Relaxed surfaces of BaNi2Zn9 (I41/amd)

Miller indices refer to the conventional cell with roughly a = 10.6 Å, c = 7.0 Å. A slab's termination, or an adsorbate's site, needn't be the most stable one. Unless it was free, the lattice is the bulk crystal's, which may come from another functional.

A (110) slab with O2H added as an adsorbate (8 Ba, 1 H, 16 Ni, 2 O and 72 Zn atoms), relaxed in RPBE with the first 50 atoms held:
99
Lattice="7.0425 0 0 0 15.2726 0 0 0 31.0726" pbc="T T F"
Ba 0.88 13.364 6.6
Zn 4.402 13.364 7.052
Zn 5.58 0.615 7.33
Zn 3.223 10.84 7.33
Zn 6.604 3.063 7.539
Zn 2.199 8.392 7.539
Zn 1.42 1.257 7.898
Zn 0.341 10.198 7.898
Zn 3.783 2.469 7.989
Zn 5.02 8.986 7.989
Ni 5.336 11.49 8.521
Ni 3.468 15.237 8.521
Ni 1.686 3.63 8.804
Ni 0.075 7.824 8.804
Zn 6.707 5.213 8.995
Zn 2.096 6.241 8.995
Zn 3.09 12.705 9.255
Zn 5.713 14.022 9.255
Zn 3.889 4.467 9.73
Zn 4.914 6.988 9.73
Zn 0.4 12.048 9.832
Zn 1.361 14.679 9.832
Ba 6.134 1.934 10.547
Ba 2.669 9.52 10.547
Zn 2.57 1.909 10.584
Zn 6.233 9.545 10.584
Zn 4.934 12.046 11.059
Zn 3.87 14.681 11.059
Zn 1.361 4.456 11.161
Zn 0.4 6.998 11.161
Zn 5.629 5.129 11.759
Zn 3.174 6.325 11.759
Zn 2.12 12.742 11.792
Zn 6.683 13.985 11.792
Ni 3.528 3.801 12.34
Ni 5.275 7.653 12.34
Ni 1.76 0.009 12.352
Ni 0.001 11.445 12.352
Zn 3.88 1.28 12.993
Zn 1.39 2.538 13.03
Zn 0.371 8.916 13.03
Zn 4.923 10.174 12.993
Zn 6.696 0.58 13.688
Zn 5.64 3.249 13.679
Zn 3.163 8.205 13.679
Zn 2.107 10.875 13.688
Ba 4.402 13.364 14.249
Ba 0.88 5.727 14.324
Zn 4.402 5.727 14.292
Zn 0.88 13.364 14.281
Zn 2.122 0.575 14.903
Zn 3.16 3.237 14.895
Zn 5.639 8.216 14.895
Zn 6.675 10.884 14.903
Zn 3.905 10.19 15.544
Zn 4.91 1.285 15.561
Zn 0.358 2.523 15.565
Zn 1.408 8.932 15.565
Ni 0.007 0.012 16.238
Ni 5.261 3.808 16.199
Ni 3.543 7.662 16.221
Ni 1.744 11.452 16.234
Zn 3.168 5.11 16.811
Zn 5.624 6.327 16.786
Zn 6.668 12.754 16.814
Zn 2.117 13.973 16.815
Zn 0.379 4.401 17.44
Zn 1.441 7.024 17.428
Zn 3.924 12.096 17.419
Zn 4.879 14.659 17.437
Zn 6.171 1.914 17.993
Zn 2.657 9.585 17.959
Ba 2.64 1.926 18.086
Ba 6.184 9.531 18.06
Zn 4.905 4.443 18.777
Zn 3.915 6.982 18.813
Zn 0.361 14.606 18.793
Zn 1.339 12.098 18.856
Zn 6.71 6.343 19.251
Zn 2.109 5.118 19.466
Zn 5.598 12.853 19.613
Zn 3.163 13.912 19.569
Ni 5.252 0.191 19.807
Ni 3.525 11.345 19.781
Ni 0.064 3.642 19.858
Ni 1.702 7.732 19.873
Zn 3.718 9.007 20.468
Zn 0.397 1.168 20.652
Zn 5.092 2.548 20.675
Zn 1.342 10.128 20.679
Zn 5.655 10.645 21.042
Zn 3.158 0.795 21.059
Zn 6.621 8.032 21.313
Zn 1.936 3.213 21.414
Zn 6.57 5.029 21.651
O 5.923 6.599 22.536
Ba 3.481 6.399 22.66
O 2.668 4.025 23.11
H 3.057 3.318 23.648

A (101) slab with O added as an adsorbate (8 Ba, 16 Ni, 1 O and 72 Zn atoms), relaxed in RPBE with the first 49 atoms held:
97
Lattice="8.4091 0 0 -2.949 16.5576 0 0 0 27.5981" pbc="T T F"
Ni 5.792 5.716 7.138
Ba 2.92 8.138 7.136
Ba 1.347 16.462 7.18
Zn 5.179 3.375 7.261
Zn -0.416 6.7 7.284
Zn 3.773 11.64 7.277
Zn -1.859 14.957 7.271
Zn 0.998 0.901 8.155
Zn 2.696 2.868 8.166
Zn -0.317 9.238 8.166
Zn 1.312 11.252 8.155
Zn 5.602 10.224 8.545
Zn -0.08 13.455 8.539
Zn 6.962 1.797 8.567
Zn 1.363 5.187 8.586
Zn 4.375 15.651 8.645
Zn 4.031 5.298 8.716
Zn 5.892 7.55 8.698
Zn 2.667 13.646 8.661
Zn 7.172 4.497 8.798
Zn 5.625 12.933 8.971
Ni 4.829 2.82 9.666
Ni 0.672 2.928 9.674
Ni 0.082 7.183 9.674
Ni -0.743 11.225 9.668
Ni 3.481 11.267 9.684
Ni -1.553 15.303 9.681
Zn 2.79 1.111 10.389
Zn 4.153 8.868 10.424
Zn 1.444 9.441 10.361
Zn 0.904 15.093 10.446
Zn 5.557 0.522 10.471
Zn 2.484 6.822 10.452
Zn 0.015 0.615 10.714
Zn 2.841 3.982 10.724
Zn -1.419 8.922 10.716
Zn 1.396 12.284 10.713
Zn 7.029 2.873 11.136
Zn 0.389 4.977 11.146
Zn 5.611 11.168 11.181
Zn -1.072 13.235 11.176
Ba 5.606 5.886 11.711
Ba 4.079 14.179 11.755
Zn 4.552 2.541 12.173
Zn 0.322 7.475 12.162
Zn 3.11 10.817 12.165
Zn -1.209 15.756 12.179
Ni 2.771 8.276 12.541
Ni 4.163 0.003 12.557
Zn 2.394 5.735 12.927
Zn 5.192 9.091 12.924
Zn 0.861 14.027 12.942
Zn 6.614 0.805 12.951
Ba -0.108 10.645 13.346
Ba 1.351 2.39 13.383
Zn 6.561 3.34 13.896
Zn 5.035 11.629 13.947
Zn -1.661 13.684 13.924
Zn -0.08 5.409 13.957
Zn 2.553 12.52 14.326
Zn 4.104 4.28 14.372
Zn 6.919 7.653 14.381
Zn 5.38 15.921 14.432
Zn 1.383 7.735 14.639
Zn 3.08 9.732 14.648
Zn 4.518 1.413 14.674
Zn 4.147 7.153 14.712
Zn -0.148 15.955 14.698
Zn 2.584 15.368 14.759
Ni 6.995 1.243 15.407
Ni 2.115 5.433 15.431
Ni 6.264 5.355 15.403
Ni 5.54 9.523 15.412
Ni 0.458 13.543 15.426
Ni 4.637 13.673 15.453
Zn -1.689 11.875 16.107
Zn -0.276 3.721 16.286
Zn 1.06 0.741 16.388
Zn 2.968 2.935 16.413
Zn 1.328 11.091 16.425
Zn 5.59 3.094 16.478
Zn -0.025 6.424 16.543
Zn -0.384 9.124 16.451
Zn 4.074 11.344 16.572
Zn -1.63 14.586 16.551
Zn 2.572 13.427 16.847
Zn 4.254 5.399 16.929
Zn 5.941 7.363 16.958
Zn 4.336 15.429 17.154
Zn 1.776 4.897 17.824
Zn 5.882 9.872 17.829
Zn 0.097 12.999 17.799
Zn 7.352 1.576 17.946
Ni 1.133 2.586 17.906
Ba 2.649 8.341 17.938
Ba 4.09 0.028 18.164
O 3.513 16.517 18.551

A (101) slab with O2H added as an adsorbate (8 Ba, 1 H, 16 Ni, 2 O and 72 Zn atoms), relaxed in RPBE with the first 49 atoms held:
99
Lattice="8.4091 0 0 -2.949 16.5576 0 0 0 27.5981" pbc="T T F"
Ni 5.792 5.716 7.138
Ba 2.92 8.138 7.136
Ba 1.347 16.462 7.18
Zn 5.179 3.375 7.261
Zn -0.416 6.7 7.284
Zn 3.773 11.64 7.277
Zn -1.859 14.957 7.271
Zn 0.998 0.901 8.155
Zn 2.696 2.868 8.166
Zn -0.317 9.238 8.166
Zn 1.312 11.252 8.155
Zn 5.602 10.224 8.545
Zn -0.08 13.455 8.539
Zn 6.962 1.797 8.567
Zn 1.363 5.187 8.586
Zn 4.375 15.651 8.645
Zn 4.031 5.298 8.716
Zn 5.892 7.55 8.698
Zn 2.667 13.646 8.661
Zn 7.172 4.497 8.798
Zn 5.625 12.933 8.971
Ni 4.829 2.82 9.666
Ni 0.672 2.928 9.674
Ni 0.082 7.183 9.674
Ni -0.743 11.225 9.668
Ni 3.481 11.267 9.684
Ni -1.553 15.303 9.681
Zn 2.79 1.111 10.389
Zn 4.153 8.868 10.424
Zn 1.444 9.441 10.361
Zn 0.904 15.093 10.446
Zn 5.557 0.522 10.471
Zn 2.484 6.822 10.452
Zn 0.015 0.615 10.714
Zn 2.841 3.982 10.724
Zn -1.419 8.922 10.716
Zn 1.396 12.284 10.713
Zn 7.029 2.873 11.136
Zn 0.389 4.977 11.146
Zn 5.611 11.168 11.181
Zn -1.072 13.235 11.176
Ba 5.606 5.886 11.711
Ba 4.079 14.179 11.755
Zn 4.552 2.541 12.173
Zn 0.322 7.475 12.162
Zn 3.11 10.817 12.165
Zn -1.209 15.756 12.179
Ni 2.771 8.276 12.541
Ni 4.163 0.003 12.557
Zn 6.608 0.809 12.935
Zn 5.193 9.089 12.922
Zn 0.879 14.019 12.929
Zn 2.375 5.738 12.963
Ba -0.096 10.656 13.344
Ba 1.323 2.379 13.391
Zn 6.553 3.303 13.945
Zn -0.095 5.395 13.933
Zn 5.059 11.609 13.919
Zn -1.624 13.67 13.917
Zn 4.082 4.277 14.353
Zn 6.921 7.669 14.357
Zn 2.593 12.542 14.385
Zn 5.402 15.907 14.381
Zn 1.408 7.744 14.649
Zn 4.444 1.464 14.654
Zn 4.149 7.169 14.698
Zn 3.087 9.742 14.671
Zn 2.539 15.384 14.741
Zn -0.164 15.957 14.675
Ni 6.843 1.078 15.415
Ni 6.254 5.361 15.381
Ni 5.562 9.556 15.41
Ni 0.507 13.565 15.408
Ni 4.726 13.614 15.429
Ni 2.063 5.411 15.499
Zn -1.636 11.91 16.127
Zn -0.21 3.842 16.316
Zn 1.055 0.708 16.403
Zn 2.921 3.028 16.416
Zn -0.365 9.189 16.435
Zn 1.345 11.179 16.428
Zn 5.601 3.1 16.496
Zn -0.045 6.495 16.463
Zn 4.081 11.383 16.566
Zn -1.613 14.598 16.566
Zn 4.24 5.418 16.853
Zn 5.935 7.392 16.914
Zn 2.669 13.577 16.947
Zn 4.3 15.596 16.934
Zn 7.361 1.593 17.784
Zn 5.878 9.886 17.82
Zn 0.208 13.158 17.816
Ni 1.143 2.567 17.926
Zn 1.76 4.956 17.95
Ba 4.016 0.137 17.975
Ba 2.603 8.339 18.208
O 2.07 6.205 19.542
H 0.164 6.732 19.563
O 0.952 7.11 20.006

A (101) slab (8 Ba, 16 Ni and 72 Zn atoms), relaxed in RPBE with the first 49 atoms held:
96
Lattice="8.4091 0 0 -2.949 16.5576 0 0 0 27.5981" pbc="T T F"
Ni 5.792 5.716 7.138
Ba 2.92 8.138 7.136
Ba 1.347 16.462 7.18
Zn 5.179 3.375 7.261
Zn -0.416 6.7 7.284
Zn 3.773 11.64 7.277
Zn -1.859 14.957 7.271
Zn 0.998 0.901 8.155
Zn 2.696 2.868 8.166
Zn -0.317 9.238 8.166
Zn 1.312 11.252 8.155
Zn 5.602 10.224 8.545
Zn -0.08 13.455 8.539
Zn 6.962 1.797 8.567
Zn 1.363 5.187 8.586
Zn 4.375 15.651 8.645
Zn 4.031 5.298 8.716
Zn 5.892 7.55 8.698
Zn 2.667 13.646 8.661
Zn 7.172 4.497 8.798
Zn 5.625 12.933 8.971
Ni 4.829 2.82 9.666
Ni 0.672 2.928 9.674
Ni 0.082 7.183 9.674
Ni -0.743 11.225 9.668
Ni 3.481 11.267 9.684
Ni -1.553 15.303 9.681
Zn 2.79 1.111 10.389
Zn 4.153 8.868 10.424
Zn 1.444 9.441 10.361
Zn 0.904 15.093 10.446
Zn 5.557 0.522 10.471
Zn 2.484 6.822 10.452
Zn 0.015 0.615 10.714
Zn 2.841 3.982 10.724
Zn -1.419 8.922 10.716
Zn 1.396 12.284 10.713
Zn 7.029 2.873 11.136
Zn 0.389 4.977 11.146
Zn 5.611 11.168 11.181
Zn -1.072 13.235 11.176
Ba 5.606 5.886 11.711
Ba 4.079 14.179 11.755
Zn 4.552 2.541 12.173
Zn 0.322 7.475 12.162
Zn 3.11 10.817 12.165
Zn -1.209 15.756 12.179
Ni 2.771 8.276 12.541
Ni 4.163 0.003 12.557
Zn 6.608 0.815 12.943
Zn 2.382 5.74 12.931
Zn 5.19 9.085 12.926
Zn 0.874 14.021 12.936
Ba 1.324 2.392 13.398
Ba -0.101 10.652 13.352
Zn 5.055 11.608 13.928
Zn -1.63 13.672 13.925
Zn 6.548 3.312 13.955
Zn -0.095 5.408 13.968
Zn 4.094 4.298 14.38
Zn 6.909 7.657 14.397
Zn 2.583 12.543 14.39
Zn 5.397 15.915 14.39
Zn 1.387 7.748 14.638
Zn 4.448 1.46 14.651
Zn 4.141 7.162 14.723
Zn 3.082 9.742 14.66
Zn 2.537 15.389 14.74
Zn -0.169 15.962 14.683
Ni 6.848 1.099 15.431
Ni 2.098 5.439 15.434
Ni 6.257 5.353 15.43
Ni 5.552 9.544 15.415
Ni 0.497 13.563 15.416
Ni 4.718 13.614 15.436
Zn -1.648 11.903 16.138
Zn -0.229 3.799 16.313
Zn 1.047 0.725 16.414
Zn 2.905 2.985 16.389
Zn 1.322 11.191 16.444
Zn 5.578 3.095 16.516
Zn -0.025 6.492 16.543
Zn -0.389 9.186 16.462
Zn 4.058 11.385 16.575
Zn -1.623 14.608 16.569
Zn 4.237 5.415 16.947
Zn 2.657 13.594 16.945
Zn 4.295 15.604 16.936
Zn 5.93 7.376 16.966
Zn 7.36 1.59 17.816
Zn 1.758 4.91 17.847
Zn 5.833 9.883 17.833
Zn 0.196 13.18 17.827
Ba 2.63 8.378 17.937
Ba 4.012 0.14 17.973
Ni 1.15 2.566 17.971

A (110) slab with C added as an adsorbate (4 Ba, 1 C, 8 Ni and 36 Zn atoms), relaxed in RPBE with the first 26 atoms held:
49
Lattice="7.0425 0 0 0 15.2726 0 0 0 23.4363" pbc="T T F"
Ba 0.88 13.364 6.624
Zn 4.402 13.364 7.089
Zn 5.554 0.552 7.337
Zn 3.249 10.903 7.337
Zn 6.623 3.023 7.483
Zn 2.181 8.431 7.483
Zn 1.448 1.241 7.893
Zn 0.313 10.213 7.893
Zn 3.8 2.471 7.953
Zn 5.003 8.983 7.953
Ni 5.318 11.477 8.641
Ni 3.485 15.25 8.641
Ni 1.685 3.636 8.749
Ni 0.076 7.819 8.749
Zn 6.719 5.203 8.924
Zn 2.084 6.252 8.924
Zn 3.122 12.739 9.357
Zn 5.681 13.988 9.357
Zn 3.879 4.469 9.674
Zn 4.924 6.986 9.674
Zn 0.438 12.082 9.815
Zn 1.323 14.645 9.815
Zn 2.529 1.909 10.468
Ba 6.099 1.909 10.468
Ba 2.704 9.545 10.468
Zn 6.274 9.545 10.468
Zn 1.34 4.436 11.141
Zn 0.445 6.987 11.12
Zn 3.858 14.586 11.182
Zn 4.946 12.102 11.26
Zn 5.639 5.085 11.61
Zn 3.127 6.303 11.594
Zn 6.794 13.871 11.946
Zn 2.126 12.832 12.041
Ni 0.103 11.272 12.184
Ni 1.765 0.306 12.335
Ni 5.351 7.608 12.299
Ni 3.449 3.604 12.472
C 2.667 1.918 12.564
Zn 0.327 8.9 13.015
Zn 5.017 10.105 12.97
Zn 4.216 0.922 13.378
Zn 1.073 2.748 13.473
Zn 2.211 10.64 13.456
Zn 6.674 0.571 13.574
Zn 3.299 8.179 13.619
Zn 5.631 3.34 13.708
Zn 4.349 5.73 13.844
Ba 0.83 5.885 14.372

A (110) slab with C added as an adsorbate (4 Ba, 1 C, 8 Ni and 36 Zn atoms), relaxed in RPBE with the first 26 atoms held:
49
Lattice="7.0425 0 0 0 15.2726 0 0 0 23.4363" pbc="T T F"
Ba 0.88 13.364 6.624
Zn 4.402 13.364 7.089
Zn 5.554 0.552 7.337
Zn 3.249 10.903 7.337
Zn 6.623 3.023 7.483
Zn 2.181 8.431 7.483
Zn 1.448 1.241 7.893
Zn 0.313 10.213 7.893
Zn 3.8 2.471 7.953
Zn 5.003 8.983 7.953
Ni 5.318 11.477 8.641
Ni 3.485 15.25 8.641
Ni 1.685 3.636 8.749
Ni 0.076 7.819 8.749
Zn 6.719 5.203 8.924
Zn 2.084 6.252 8.924
Zn 3.122 12.739 9.357
Zn 5.681 13.988 9.357
Zn 3.879 4.469 9.674
Zn 4.924 6.986 9.674
Zn 0.438 12.082 9.815
Zn 1.323 14.645 9.815
Zn 2.529 1.909 10.468
Ba 6.099 1.909 10.468
Ba 2.704 9.545 10.468
Zn 6.274 9.545 10.468
Zn 1.351 4.435 11.15
Zn 0.543 7.039 11.073
Zn 4.974 12.157 11.073
Zn 3.836 14.618 11.27
Zn 5.715 5.078 11.518
Zn 3.128 6.374 11.63
Zn 6.746 13.879 12.049
Ni 5.377 7.577 12.069
Zn 2.073 12.696 12.07
Ni 1.675 0.201 12.203
Ni 6.975 11.283 12.262
Ni 3.509 3.941 12.413
Zn 3.787 1.397 12.957
Zn 1.452 2.641 13.1
Zn 4.611 11.036 13.279
Zn 6.623 0.812 13.446
Zn 5.602 3.277 13.603
Zn 6.572 9.256 13.562
Zn 1.853 10.363 13.577
Zn 4.534 5.72 13.872
C 5.457 7.568 13.95
Zn 3.681 8.587 13.972
Ba 0.838 6.063 14.318

A (110) slab with C added as an adsorbate (4 Ba, 1 C, 8 Ni and 36 Zn atoms), relaxed in RPBE with the first 26 atoms held:
49
Lattice="7.0425 0 0 0 15.2726 0 0 0 23.4363" pbc="T T F"
Ba 0.88 13.364 6.624
Zn 4.402 13.364 7.089
Zn 5.554 0.552 7.337
Zn 3.249 10.903 7.337
Zn 6.623 3.023 7.483
Zn 2.181 8.431 7.483
Zn 1.448 1.241 7.893
Zn 0.313 10.213 7.893
Zn 3.8 2.471 7.953
Zn 5.003 8.983 7.953
Ni 5.318 11.477 8.641
Ni 3.485 15.25 8.641
Ni 1.685 3.636 8.749
Ni 0.076 7.819 8.749
Zn 6.719 5.203 8.924
Zn 2.084 6.252 8.924
Zn 3.122 12.739 9.357
Zn 5.681 13.988 9.357
Zn 3.879 4.469 9.674
Zn 4.924 6.986 9.674
Zn 0.438 12.082 9.815
Zn 1.323 14.645 9.815
Zn 2.529 1.909 10.468
Ba 6.099 1.909 10.468
Ba 2.704 9.545 10.468
Zn 6.274 9.545 10.468
Zn 1.299 4.431 11.128
Zn 0.462 7.023 11.128
Zn 5.011 12.01 11.149
Zn 3.792 14.718 11.149
Zn 5.692 5.108 11.571
Zn 3.111 6.346 11.571
Zn 2.605 12.575 12.016
Zn 6.198 14.152 12.016
Ni 3.478 3.795 12.228
Ni 5.325 7.659 12.228
Ni 0.217 11.686 12.421
Ni 1.544 15.041 12.421
C 0.88 13.364 12.749
Zn 3.81 1.268 12.995
Zn 1.535 2.466 13.012
Zn 0.225 8.989 13.012
Zn 4.993 10.187 12.995
Zn 6.583 0.985 13.572
Zn 2.22 10.47 13.572
Zn 5.446 3.325 13.66
Zn 3.357 8.129 13.66
Zn 4.402 5.727 13.812
Ba 0.88 5.727 14.267

A (110) slab (4 Ba, 8 Ni and 36 Zn atoms), relaxed in RPBE with the first 26 atoms held:
48
Lattice="7.0425 0 0 0 15.2726 0 0 0 23.4363" pbc="T T F"
Ba 0.88 13.364 6.624
Zn 4.402 13.364 7.089
Zn 5.554 0.552 7.337
Zn 3.249 10.903 7.337
Zn 6.623 3.023 7.483
Zn 2.181 8.431 7.483
Zn 1.448 1.241 7.893
Zn 0.313 10.213 7.893
Zn 3.8 2.471 7.953
Zn 5.003 8.983 7.953
Ni 5.318 11.477 8.641
Ni 3.485 15.25 8.641
Ni 1.685 3.636 8.749
Ni 0.076 7.819 8.749
Zn 6.719 5.203 8.924
Zn 2.084 6.252 8.924
Zn 3.122 12.739 9.357
Zn 5.681 13.988 9.357
Zn 3.879 4.469 9.674
Zn 4.924 6.986 9.674
Zn 0.438 12.082 9.815
Zn 1.323 14.645 9.815
Zn 2.529 1.909 10.468
Ba 6.099 1.909 10.468
Ba 2.704 9.545 10.468
Zn 6.274 9.545 10.468
Zn 1.323 4.44 11.126
Zn 0.439 7.01 11.123
Zn 3.877 14.629 11.246
Zn 4.924 12.105 11.253
Zn 5.685 5.099 11.579
Zn 3.115 6.359 11.578
Zn 2.09 12.842 12.009
Zn 6.721 13.887 12.012
Ni 1.688 0.183 12.196
Ni 0.079 11.273 12.188
Ni 3.486 3.849 12.313
Ni 5.318 7.61 12.304
Zn 3.798 1.345 12.987
Zn 5.006 10.115 12.988
Zn 1.452 2.578 13.06
Zn 0.307 8.875 13.055
Zn 6.634 0.795 13.468
Zn 2.172 10.659 13.46
Zn 5.563 3.262 13.61
Zn 3.254 8.194 13.617
Zn 4.4 5.728 13.84
Ba 0.884 5.733 14.304

A (101) slab with C added as an adsorbate (8 Ba, 1 C, 16 Ni and 72 Zn atoms), relaxed in RPBE with the first 69 atoms held:
97
Lattice="8.4091 0 0 -2.949 16.5576 0 0 0 27.5981" pbc="T T F"
Ni 5.792 5.716 7.138
Ba 2.92 8.138 7.136
Ba 1.347 16.462 7.18
Zn 5.179 3.375 7.261
Zn -0.416 6.7 7.284
Zn 3.773 11.64 7.277
Zn -1.859 14.957 7.271
Zn 0.998 0.901 8.155
Zn 2.696 2.868 8.166
Zn -0.317 9.238 8.166
Zn 1.312 11.252 8.155
Zn 5.602 10.224 8.545
Zn -0.08 13.455 8.539
Zn 6.962 1.797 8.567
Zn 1.363 5.187 8.586
Zn 4.375 15.651 8.645
Zn 4.031 5.298 8.716
Zn 5.892 7.55 8.698
Zn 2.667 13.646 8.661
Zn 7.172 4.497 8.798
Zn 5.625 12.933 8.971
Ni 4.829 2.82 9.666
Ni 0.672 2.928 9.674
Ni 0.082 7.183 9.674
Ni -0.743 11.225 9.668
Ni 3.481 11.267 9.684
Ni -1.553 15.303 9.681
Zn 2.79 1.111 10.389
Zn 4.153 8.868 10.424
Zn 1.444 9.441 10.361
Zn 0.904 15.093 10.446
Zn 5.557 0.522 10.471
Zn 2.484 6.822 10.452
Zn 0.015 0.615 10.714
Zn 2.841 3.982 10.724
Zn -1.419 8.922 10.716
Zn 1.396 12.284 10.713
Zn 7.029 2.873 11.136
Zn 0.389 4.977 11.146
Zn 5.611 11.168 11.181
Zn -1.072 13.235 11.176
Ba 5.606 5.886 11.711
Ba 4.079 14.179 11.755
Zn 4.552 2.541 12.173
Zn 0.322 7.475 12.162
Zn 3.11 10.817 12.165
Zn -1.209 15.756 12.179
Ni 2.771 8.276 12.541
Ni 4.163 0.003 12.557
Zn 6.613 0.804 12.936
Zn 2.383 5.738 12.925
Zn 5.195 9.08 12.919
Zn 0.875 14.019 12.933
Ba -0.094 10.658 13.343
Ba 1.328 2.393 13.387
Zn 5.058 11.601 13.922
Zn -1.625 13.669 13.917
Zn 6.546 3.302 13.952
Zn -0.094 5.405 13.962
Zn 4.093 4.296 14.374
Zn 6.919 7.664 14.384
Zn 2.589 12.552 14.386
Zn 5.404 15.914 14.382
Zn 4.451 1.457 14.646
Zn 1.378 7.757 14.627
Zn 4.145 7.167 14.709
Zn 3.081 9.743 14.652
Zn 2.542 15.395 14.737
Zn -0.167 15.968 14.674
Ni 6.843 1.088 15.422
Ni 2.085 5.463 15.441
Ni 6.254 5.408 15.461
Ni 5.575 9.552 15.466
Ni 0.518 13.577 15.497
Ni 4.683 13.582 15.468
Zn -1.702 12.006 15.931
Zn -0.251 3.808 16.321
Zn 1.037 0.727 16.399
Zn 2.917 2.976 16.398
Zn -0.32 9.13 16.416
Zn 1.409 11.135 16.371
Zn 5.578 3.096 16.502
Zn -0.044 6.495 16.562
Zn -1.607 14.62 16.55
Zn 4.16 11.297 16.713
Zn 4.236 5.424 16.91
Zn 4.266 15.565 16.936
Zn 5.901 7.481 17.012
Zn 2.616 13.485 16.991
C 5.305 9.491 17.342
Zn 7.351 1.567 17.803
Zn 1.758 4.911 17.839
Zn -0.035 12.747 17.825
Ba 4.01 0.067 17.923
Ni 1.137 2.566 17.952
Ba 2.758 8.44 17.97
Zn -1.61 10.645 18.198

A (101) slab with C added as an adsorbate (8 Ba, 1 C, 16 Ni and 72 Zn atoms), relaxed in RPBE with the first 69 atoms held:
97
Lattice="8.4091 0 0 -2.949 16.5576 0 0 0 27.5981" pbc="T T F"
Ni 5.792 5.716 7.138
Ba 2.92 8.138 7.136
Ba 1.347 16.462 7.18
Zn 5.179 3.375 7.261
Zn -0.416 6.7 7.284
Zn 3.773 11.64 7.277
Zn -1.859 14.957 7.271
Zn 0.998 0.901 8.155
Zn 2.696 2.868 8.166
Zn -0.317 9.238 8.166
Zn 1.312 11.252 8.155
Zn 5.602 10.224 8.545
Zn -0.08 13.455 8.539
Zn 6.962 1.797 8.567
Zn 1.363 5.187 8.586
Zn 4.375 15.651 8.645
Zn 4.031 5.298 8.716
Zn 5.892 7.55 8.698
Zn 2.667 13.646 8.661
Zn 7.172 4.497 8.798
Zn 5.625 12.933 8.971
Ni 4.829 2.82 9.666
Ni 0.672 2.928 9.674
Ni 0.082 7.183 9.674
Ni -0.743 11.225 9.668
Ni 3.481 11.267 9.684
Ni -1.553 15.303 9.681
Zn 2.79 1.111 10.389
Zn 4.153 8.868 10.424
Zn 1.444 9.441 10.361
Zn 0.904 15.093 10.446
Zn 5.557 0.522 10.471
Zn 2.484 6.822 10.452
Zn 0.015 0.615 10.714
Zn 2.841 3.982 10.724
Zn -1.419 8.922 10.716
Zn 1.396 12.284 10.713
Zn 7.029 2.873 11.136
Zn 0.389 4.977 11.146
Zn 5.611 11.168 11.181
Zn -1.072 13.235 11.176
Ba 5.606 5.886 11.711
Ba 4.079 14.179 11.755
Zn 4.552 2.541 12.173
Zn 0.322 7.475 12.162
Zn 3.11 10.817 12.165
Zn -1.209 15.756 12.179
Ni 2.771 8.276 12.541
Ni 4.163 0.003 12.557
Zn 6.613 0.804 12.936
Zn 2.383 5.738 12.925
Zn 5.195 9.08 12.919
Zn 0.875 14.019 12.933
Ba -0.094 10.658 13.343
Ba 1.328 2.393 13.387
Zn 5.058 11.601 13.922
Zn -1.625 13.669 13.917
Zn 6.546 3.302 13.952
Zn -0.094 5.405 13.962
Zn 4.093 4.296 14.374
Zn 6.919 7.664 14.384
Zn 2.589 12.552 14.386
Zn 5.404 15.914 14.382
Zn 4.451 1.457 14.646
Zn 1.378 7.757 14.627
Zn 4.145 7.167 14.709
Zn 3.081 9.743 14.652
Zn 2.542 15.395 14.737
Zn -0.167 15.968 14.674
Ni 6.116 5.466 15.302
Ni 2.186 5.534 15.394
Ni 5.542 9.52 15.419
Ni 0.511 13.574 15.408
Ni 4.724 13.59 15.392
Ni 6.985 1.184 15.542
Zn -1.663 11.866 16.133
Zn 1.199 0.601 16.371
Zn 1.35 11.147 16.404
Zn 2.825 2.936 16.494
Zn 5.343 3.047 16.502
Zn 0.025 6.637 16.468
Zn -0.422 9.243 16.474
Zn 4.077 11.358 16.578
Zn -1.583 14.548 16.554
Zn 2.618 13.499 16.904
C 7.202 2.369 16.966
Zn 4.17 5.396 16.996
Zn 5.918 7.345 17.025
Zn 4.373 15.317 17.105
Zn 7.362 4.505 17.188
Ni 0.538 2.642 17.4
Zn 1.556 4.854 17.665
Zn 0.173 13.057 17.8
Ba 4.156 0.047 17.93
Ba 2.629 8.367 17.934
Zn 5.806 9.849 17.854
Zn 7.688 0.798 18.411
